Relaxed structures from a DFT study of BuOH adsorbed on bare α-MoO3(010)

They can include metastable forms and reference structures, such as a clean host or a free molecule. Learned potentials proposed many of the starting structures, and made any amorphous part.

A slab (C4H10Mo18O55), relaxed in r2SCAN+rVV10 with the first 27 atoms held:
87
Lattice="11.0355 0 0 0 11.7096 0 0 0 27" pbc="T T F"
O 2.753 3.767 5
O 6.432 3.767 5
O 10.111 3.767 5
O 2.753 7.671 5
O 6.432 7.671 5
O 10.111 7.671 5
O 2.753 11.574 5
O 6.432 11.574 5
O 10.111 11.574 5
Mo 2.754 3.602 6.657
Mo 6.432 3.602 6.657
Mo 10.111 3.602 6.657
Mo 2.754 7.505 6.657
Mo 6.432 7.505 6.657
Mo 10.111 7.505 6.657
Mo 2.754 11.409 6.657
Mo 6.432 11.409 6.657
Mo 10.111 11.409 6.657
O 2.754 1.868 6.876
O 6.432 1.868 6.876
O 10.111 1.868 6.876
O 2.754 5.771 6.876
O 6.432 5.771 6.876
O 10.111 5.771 6.876
O 2.754 9.674 6.876
O 6.432 9.674 6.876
O 10.111 9.674 6.876
O 0.923 0 7.206
O 4.585 0 7.206
O 0.917 3.896 7.192
O 4.591 3.897 7.208
O 8.27 3.901 7.19
O 0.915 7.803 7.192
O 4.594 7.801 7.194
O 8.271 7.802 7.193
O 8.271 11.708 7.171
O 6.431 3.901 9.02
O 10.106 3.907 9.024
O 2.757 7.8 9.025
O 6.431 7.798 9.03
O 10.111 7.793 9.032
O 6.447 11.704 8.977
O 10.1 11.705 8.974
O 2.756 3.889 9.062
O 2.754 11.703 9.109
O 8.271 2.033 9.329
O 0.924 5.925 9.324
O 4.591 5.927 9.345
O 8.267 5.931 9.347
O 0.912 9.826 9.33
O 4.597 9.831 9.326
O 8.273 9.83 9.327
O 0.888 2.035 9.367
O 4.61 2.022 9.381
Mo 8.276 0.296 9.537
Mo 0.899 0.299 9.572
Mo 4.616 0.282 9.573
Mo 0.907 4.194 9.587
Mo 4.595 4.195 9.564
Mo 8.27 4.195 9.562
Mo 0.916 8.095 9.561
Mo 4.593 8.1 9.56
Mo 8.272 8.098 9.564
O 0.684 0.075 11.206
O 4.812 0.07 11.214
O 8.277 0.12 11.195
O 4.634 4.035 11.231
O 8.265 4.025 11.221
O 0.844 4.088 11.246
O 0.926 7.935 11.221
O 4.588 7.943 11.22
O 8.271 7.946 11.224
O 2.728 1.901 11.833
H 3.591 2.329 11.884
H 2.831 10.918 12.365
H 1.206 1.524 13.118
C 2.27 1.756 13.188
C 2.71 10.96 13.451
H 1.657 10.733 13.646
H 2.368 2.717 13.704
H 3.348 8.907 13.761
H 4.652 10.091 13.85
C 3.015 0.664 13.936
H 4.092 0.857 13.86
C 3.603 9.913 14.098
H 2.765 0.744 15.001
H 3.511 9.935 15.187

A slab (C4H10Mo18O55), relaxed in r2SCAN+rVV10 with the first 27 atoms held:
87
Lattice="11.0355 0 0 0 11.7096 0 0 0 27" pbc="T T F"
O 2.753 3.767 5
O 6.432 3.767 5
O 10.111 3.767 5
O 2.753 7.671 5
O 6.432 7.671 5
O 10.111 7.671 5
O 2.753 11.574 5
O 6.432 11.574 5
O 10.111 11.574 5
Mo 2.754 3.602 6.657
Mo 6.432 3.602 6.657
Mo 10.111 3.602 6.657
Mo 2.754 7.505 6.657
Mo 6.432 7.505 6.657
Mo 10.111 7.505 6.657
Mo 2.754 11.409 6.657
Mo 6.432 11.409 6.657
Mo 10.111 11.409 6.657
O 2.754 1.868 6.876
O 6.432 1.868 6.876
O 10.111 1.868 6.876
O 2.754 5.771 6.876
O 6.432 5.771 6.876
O 10.111 5.771 6.876
O 2.754 9.674 6.876
O 6.432 9.674 6.876
O 10.111 9.674 6.876
O 0.918 -0.001 7.203
O 4.589 -0.001 7.201
O 0.919 3.897 7.206
O 4.588 3.894 7.196
O 8.273 3.901 7.184
O 0.914 7.803 7.193
O 4.593 7.804 7.191
O 8.272 7.803 7.193
O 8.272 11.706 7.184
O 6.441 3.903 9.004
O 10.105 3.9 9.002
O 2.751 7.798 9.023
O 6.434 7.796 9.029
O 10.111 7.801 9.029
O 6.436 11.701 9.004
O 10.107 11.701 9.01
O 2.754 -0.001 9.065
O 2.752 3.892 9.09
O 8.272 2.026 9.328
O 0.917 5.93 9.327
O 4.585 5.926 9.309
O 8.275 5.933 9.342
O 0.915 9.83 9.336
O 4.592 9.823 9.331
O 8.271 9.831 9.336
O 0.896 2.023 9.378
O 4.621 2.031 9.386
Mo 0.907 0.286 9.572
Mo 4.601 0.293 9.577
Mo 8.269 0.292 9.551
Mo 0.904 4.2 9.567
Mo 4.607 4.197 9.582
Mo 8.272 4.197 9.552
Mo 0.915 8.096 9.56
Mo 4.592 8.091 9.558
Mo 8.271 8.097 9.565
O 0.825 0.089 11.228
O 4.708 0.062 11.222
O 8.267 0.13 11.211
O 8.274 4.019 11.21
O 0.785 4.065 11.227
O 4.744 4.108 11.237
O 0.921 7.929 11.219
O 4.587 7.923 11.217
O 8.271 7.939 11.224
O 2.773 2.148 11.851
H 1.821 2.148 12
H 2.654 4.618 12.945
H 4.442 2.175 12.995
C 3.381 1.962 13.137
H 3.286 0.912 13.438
C 3.014 4.359 13.945
H 4.09 4.557 13.942
C 2.783 2.873 14.193
H 1.704 2.672 14.262
H 2.502 6.294 14.789
H 1.241 5.076 14.965
C 2.321 5.235 14.979
H 3.202 2.59 15.165
H 2.676 5.011 15.988

A slab (C4H10Mo18O55), relaxed in r2SCAN+rVV10 with the first 27 atoms held:
87
Lattice="11.0355 0 0 0 11.7096 0 0 0 27" pbc="T T F"
O 2.753 3.767 5
O 6.432 3.767 5
O 10.111 3.767 5
O 2.753 7.671 5
O 6.432 7.671 5
O 10.111 7.671 5
O 2.753 11.574 5
O 6.432 11.574 5
O 10.111 11.574 5
Mo 2.754 3.602 6.657
Mo 6.432 3.602 6.657
Mo 10.111 3.602 6.657
Mo 2.754 7.505 6.657
Mo 6.432 7.505 6.657
Mo 10.111 7.505 6.657
Mo 2.754 11.409 6.657
Mo 6.432 11.409 6.657
Mo 10.111 11.409 6.657
O 2.754 1.868 6.876
O 6.432 1.868 6.876
O 10.111 1.868 6.876
O 2.754 5.771 6.876
O 6.432 5.771 6.876
O 10.111 5.771 6.876
O 2.754 9.674 6.876
O 6.432 9.674 6.876
O 10.111 9.674 6.876
O 0.919 0 7.2
O 4.588 0.005 7.205
O 0.915 3.896 7.207
O 4.592 3.891 7.192
O 8.273 3.9 7.195
O 0.913 7.803 7.192
O 4.593 7.805 7.185
O 8.272 7.802 7.193
O 8.271 11.708 7.18
O 6.433 3.905 9.036
O 10.113 3.9 9.037
O 2.749 7.795 9.016
O 6.437 7.793 9.024
O 10.11 7.799 9.027
O 6.439 11.706 8.991
O 10.102 11.707 9.002
O 2.753 0 9.074
O 2.754 3.886 9.05
O 8.27 2.033 9.336
O 0.914 5.925 9.324
O 4.586 5.933 9.276
O 8.276 5.927 9.349
O 0.914 9.831 9.325
O 4.593 9.818 9.301
O 8.271 9.832 9.334
O 0.895 2.027 9.394
O 4.623 2.034 9.428
Mo 8.267 0.296 9.549
Mo 4.593 8.092 9.546
Mo 0.901 0.287 9.586
Mo 4.6 0.29 9.573
Mo 0.915 4.196 9.564
Mo 4.597 4.209 9.577
Mo 8.271 4.193 9.571
Mo 0.915 8.1 9.553
Mo 8.271 8.099 9.562
O 0.772 0.055 11.228
O 8.258 0.127 11.207
O 8.27 4.028 11.231
O 0.928 4.065 11.234
O 4.614 4.162 11.241
O 0.922 7.933 11.212
O 4.587 7.932 11.206
O 8.27 7.939 11.221
O 4.733 11.704 11.204
O 2.816 1.905 11.866
H 2.314 2.727 11.909
H 5.465 2.173 12.423
H 3.257 0.396 13.145
C 2.96 1.444 13.218
C 5.428 2.028 13.506
H 5.713 0.986 13.685
H 1.987 1.481 13.72
H 7.439 2.78 13.84
H 3.74 3.308 13.92
C 3.997 2.244 13.987
H 6.18 4.009 13.953
C 6.419 2.966 14.178
H 3.924 1.977 15.048
H 6.398 2.849 15.265

A slab (C4H10Mo18O55), relaxed in r2SCAN+rVV10 with the first 27 atoms held:
87
Lattice="11.0355 0 0 0 11.7096 0 0 0 27" pbc="T T F"
O 2.753 3.767 5
O 6.432 3.767 5
O 10.111 3.767 5
O 2.753 7.671 5
O 6.432 7.671 5
O 10.111 7.671 5
O 2.753 11.574 5
O 6.432 11.574 5
O 10.111 11.574 5
Mo 2.754 3.602 6.657
Mo 6.432 3.602 6.657
Mo 10.111 3.602 6.657
Mo 2.754 7.505 6.657
Mo 6.432 7.505 6.657
Mo 10.111 7.505 6.657
Mo 2.754 11.409 6.657
Mo 6.432 11.409 6.657
Mo 10.111 11.409 6.657
O 2.754 1.868 6.876
O 6.432 1.868 6.876
O 10.111 1.868 6.876
O 2.754 5.771 6.876
O 6.432 5.771 6.876
O 10.111 5.771 6.876
O 2.754 9.674 6.876
O 6.432 9.674 6.876
O 10.111 9.674 6.876
O 0.919 0.001 7.202
O 4.589 0.001 7.202
O 0.918 3.896 7.209
O 4.589 3.893 7.194
O 8.273 3.901 7.188
O 0.914 7.802 7.191
O 4.593 7.804 7.19
O 8.272 7.803 7.193
O 8.271 11.707 7.181
O 6.438 3.904 9.018
O 10.109 3.901 9.011
O 2.751 7.796 9.021
O 6.434 7.794 9.028
O 10.11 7.8 9.027
O 6.437 11.703 9
O 10.104 11.703 8.999
O 2.755 0.001 9.065
O 2.751 3.891 9.08
O 8.272 2.029 9.33
O 0.914 5.931 9.328
O 4.584 5.925 9.308
O 8.276 5.932 9.345
O 0.916 9.829 9.312
O 4.592 9.822 9.323
O 8.27 9.831 9.333
O 0.894 2.024 9.398
O 4.622 2.032 9.391
Mo 8.269 0.293 9.548
Mo 0.904 0.283 9.57
Mo 4.6 0.293 9.573
Mo 0.908 4.201 9.565
Mo 4.604 4.198 9.591
Mo 8.272 4.196 9.558
Mo 0.915 8.1 9.554
Mo 4.592 8.092 9.555
Mo 8.271 8.098 9.563
O 0.797 0.045 11.216
O 4.712 0.05 11.217
O 8.271 0.127 11.207
O 8.278 4.022 11.216
O 0.831 4.067 11.232
O 4.704 4.119 11.248
O 0.919 7.947 11.215
O 4.587 7.929 11.215
O 8.272 7.941 11.223
O 2.778 2.1 11.829
H 1.898 2.474 11.943
H 4.386 1.71 12.995
C 3.328 1.927 13.143
H 2.69 11.606 13.276
H 0.651 1.451 13.368
H 3.254 2.87 13.699
C 2.643 0.8 13.894
H 0.448 10.79 14.09
C 1.193 1.105 14.256
H 3.211 0.589 14.807
C 0.47 11.6 14.823
H 1.167 1.931 14.975
H 10.475 0.125 15.094
H 0.975 11.224 15.716
